Relaxed structures: Pt(001) on Nb2O5(100) (B-type pentoxide structure)

The metal film is strained to fit the substrate, and the learned potential PET-MAD placed it. DFT then relaxed the substrate's upper half and the film's two nearest planes, with the rest of the film rigid.

The interface (24 Nb, 60 O and 40 Pt atoms), relaxed in r2SCAN+rVV10:
124
Lattice="0 5.5486 0 -14.6044 0 0 0 0 30.0445" pbc="T T F"
O -14.441 0.683 5.501
O -9.573 0.683 5.501
O -4.705 0.683 5.501
O -9.897 3.456 5.5
O -5.029 3.456 5.5
O -0.161 3.456 5.5
O -12.056 0.423 6.311
O -7.188 0.423 6.311
O -2.32 0.423 6.311
Nb -10.818 1.837 6.291
Nb -5.95 1.837 6.291
Nb -1.082 1.837 6.291
O -12.282 3.198 6.31
O -7.414 3.198 6.31
O -2.546 3.198 6.31
Nb -13.524 4.612 6.29
Nb -8.656 4.612 6.29
Nb -3.788 4.612 6.29
O -10.239 1.952 8.089
O -5.371 1.952 8.089
O -0.503 1.952 8.089
O -14.101 4.726 8.088
O -9.233 4.726 8.088
O -4.365 4.726 8.088
O -12.447 1.088 9.42
O -7.579 1.088 9.42
O -2.711 1.088 9.42
O -11.893 3.862 9.42
O -7.025 3.862 9.42
O -2.157 3.862 9.42
Nb -10.918 2.398 9.815
Nb -6.05 2.398 9.815
Nb -1.182 2.398 9.815
Nb -13.422 5.172 9.814
Nb -8.554 5.172 9.814
Nb -3.686 5.172 9.814
O -10.087 0.518 10.629
O -5.218 0.518 10.629
O -0.35 0.518 10.629
O -14.254 3.292 10.629
O -9.386 3.292 10.629
O -4.518 3.292 10.629
O -11.825 2.231 11.718
O -6.952 2.232 11.716
O -2.086 2.237 11.722
O -12.522 5.007 11.716
O -7.649 5.005 11.717
O -2.783 5.011 11.722
Nb -10.988 0.347 12.532
Nb -6.119 0.352 12.516
Nb -1.259 0.359 12.544
Nb -13.355 3.126 12.516
Nb -8.486 3.121 12.531
Nb -3.61 3.134 12.548
O -14.332 1.668 12.934
O -9.458 1.655 12.923
O -4.589 1.669 12.932
O -10.017 4.429 12.923
O -5.142 4.442 12.933
O -0.281 4.444 12.932
O -6.815 0.828 14.237
O -12.66 3.603 14.237
O -11.645 0.801 14.263
O -1.96 0.806 14.27
O -7.829 3.578 14.262
O -2.916 3.579 14.275
O -10.006 2.576 15.836
O -5.134 2.665 15.786
O -0.354 2.658 15.794
O -9.479 5.348 15.846
O -14.348 5.439 15.782
O -4.521 5.431 15.79
Nb -10.997 0.948 16.047
Nb -6.057 0.99 15.961
Nb -1.29 0.979 16.048
Nb -8.483 3.719 16.043
Nb -13.42 3.767 15.96
Nb -3.585 3.751 16.057
O -12.531 2.091 16.615
O -6.953 4.866 16.614
O -7.573 2.087 16.749
O -2.8 2.053 16.808
O -2.075 4.83 16.805
O -11.916 4.863 16.756
Pt -6.705 1.782 18.642
Pt -12.803 4.559 18.644
Pt -9.883 1.739 18.737
Pt -12.713 1.775 18.655
Pt -3.969 1.77 18.653
Pt -9.624 4.513 18.736
Pt -6.797 4.546 18.653
Pt -0.935 4.55 18.654
Pt -0.883 1.77 18.78
Pt -4.022 4.541 18.778
Pt -11.245 0.428 20.58
Pt -2.458 0.444 20.561
Pt -14.098 0.471 20.616
Pt -8.277 0.458 20.574
Pt -5.386 0.516 20.587
Pt -11.232 3.233 20.573
Pt -8.264 3.202 20.58
Pt -5.413 3.243 20.616
Pt -2.449 3.218 20.561
Pt -14.125 3.292 20.588
Pt -12.677 1.877 22.439
Pt -9.756 1.877 22.439
Pt -6.835 1.877 22.439
Pt -3.914 1.877 22.439
Pt -0.993 1.877 22.439
Pt -12.677 4.652 22.439
Pt -9.756 4.652 22.439
Pt -6.835 4.652 22.439
Pt -3.914 4.652 22.439
Pt -0.993 4.652 22.439
Pt -14.137 0.49 24.401
Pt -11.216 0.49 24.401
Pt -8.296 0.49 24.401
Pt -5.375 0.49 24.401
Pt -2.454 0.49 24.401
Pt -14.137 3.264 24.401
Pt -11.216 3.264 24.401
Pt -8.296 3.264 24.401
Pt -5.375 3.264 24.401
Pt -2.454 3.264 24.401

The substrate's slab alone (24 Nb and 60 O atoms), relaxed in r2SCAN+rVV10:
84
Lattice="0 5.5486 0 -14.6044 0 0 0 0 30.0445" pbc="T T F"
O -14.441 0.683 5.501
O -9.573 0.683 5.501
O -4.705 0.683 5.501
O -9.897 3.456 5.5
O -5.029 3.456 5.5
O -0.161 3.456 5.5
O -12.056 0.423 6.311
O -7.188 0.423 6.311
O -2.32 0.423 6.311
Nb -10.818 1.837 6.291
Nb -5.95 1.837 6.291
Nb -1.082 1.837 6.291
O -12.282 3.198 6.31
O -7.414 3.198 6.31
O -2.546 3.198 6.31
Nb -13.524 4.612 6.29
Nb -8.656 4.612 6.29
Nb -3.788 4.612 6.29
O -10.239 1.952 8.089
O -5.371 1.952 8.089
O -0.503 1.952 8.089
O -14.101 4.726 8.088
O -9.233 4.726 8.088
O -4.365 4.726 8.088
O -12.447 1.088 9.42
O -7.579 1.088 9.42
O -2.711 1.088 9.42
O -11.893 3.862 9.42
O -7.025 3.862 9.42
O -2.157 3.862 9.42
Nb -10.918 2.398 9.815
Nb -6.05 2.398 9.815
Nb -1.182 2.398 9.815
Nb -13.422 5.172 9.814
Nb -8.554 5.172 9.814
Nb -3.686 5.172 9.814
O -10.087 0.518 10.629
O -5.218 0.518 10.629
O -0.35 0.518 10.629
O -14.254 3.292 10.629
O -9.386 3.292 10.629
O -4.518 3.292 10.629
O -11.82 2.234 11.718
O -6.952 2.234 11.718
O -2.084 2.234 11.718
O -12.521 5.008 11.718
O -7.653 5.008 11.718
O -2.784 5.008 11.718
Nb -10.988 0.353 12.532
Nb -6.12 0.353 12.532
Nb -1.251 0.353 12.532
Nb -13.352 3.127 12.534
Nb -8.484 3.127 12.534
Nb -3.616 3.127 12.534
O -14.327 1.663 12.927
O -9.458 1.663 12.927
O -4.59 1.663 12.927
O -10.014 4.437 12.926
O -5.146 4.437 12.926
O -0.278 4.437 12.926
O -11.669 0.798 14.257
O -6.801 0.798 14.257
O -1.933 0.798 14.257
O -12.674 3.573 14.26
O -7.805 3.573 14.26
O -2.937 3.573 14.26
O -9.859 2.329 16.036
O -4.991 2.329 16.036
O -0.123 2.329 16.036
O -14.501 5.1 16.039
O -9.633 5.1 16.039
O -4.764 5.1 16.039
Nb -11.088 0.912 16.055
Nb -6.22 0.912 16.055
Nb -1.352 0.912 16.055
Nb -13.251 3.685 16.059
Nb -8.383 3.685 16.059
Nb -3.515 3.685 16.059
O -12.342 2.067 16.845
O -7.473 2.067 16.845
O -2.605 2.067 16.845
O -12.018 4.843 16.85
O -7.15 4.843 16.85
O -2.282 4.843 16.85

The strained film alone (40 Pt atoms), relaxed in r2SCAN+rVV10:
40
Lattice="0 5.5486 0 -14.6044 0 0 0 0 30.0445" pbc="T T F"
Pt -12.909 2.023 19.409
Pt -9.988 2.023 19.409
Pt -7.067 2.023 19.409
Pt -4.146 2.023 19.409
Pt -1.225 2.023 19.409
Pt -12.909 4.797 19.409
Pt -9.988 4.797 19.409
Pt -7.067 4.797 19.409
Pt -4.146 4.797 19.409
Pt -1.225 4.797 19.409
Pt -14.368 0.637 21.233
Pt -11.447 0.637 21.233
Pt -8.526 0.637 21.233
Pt -5.605 0.637 21.233
Pt -2.685 0.637 21.233
Pt -14.368 3.412 21.233
Pt -11.447 3.412 21.233
Pt -8.526 3.412 21.233
Pt -5.605 3.412 21.233
Pt -2.685 3.412 21.233
Pt -12.905 2.027 23.073
Pt -9.985 2.027 23.073
Pt -7.064 2.027 23.073
Pt -4.143 2.027 23.073
Pt -1.222 2.027 23.073
Pt -12.905 4.802 23.073
Pt -9.985 4.802 23.073
Pt -7.064 4.802 23.073
Pt -4.143 4.802 23.073
Pt -1.222 4.802 23.073
Pt -14.366 0.64 25.036
Pt -11.445 0.64 25.036
Pt -8.524 0.64 25.036
Pt -5.603 0.64 25.036
Pt -2.683 0.64 25.036
Pt -14.366 3.414 25.036
Pt -11.445 3.414 25.036
Pt -8.524 3.414 25.036
Pt -5.603 3.414 25.036
Pt -2.683 3.414 25.036
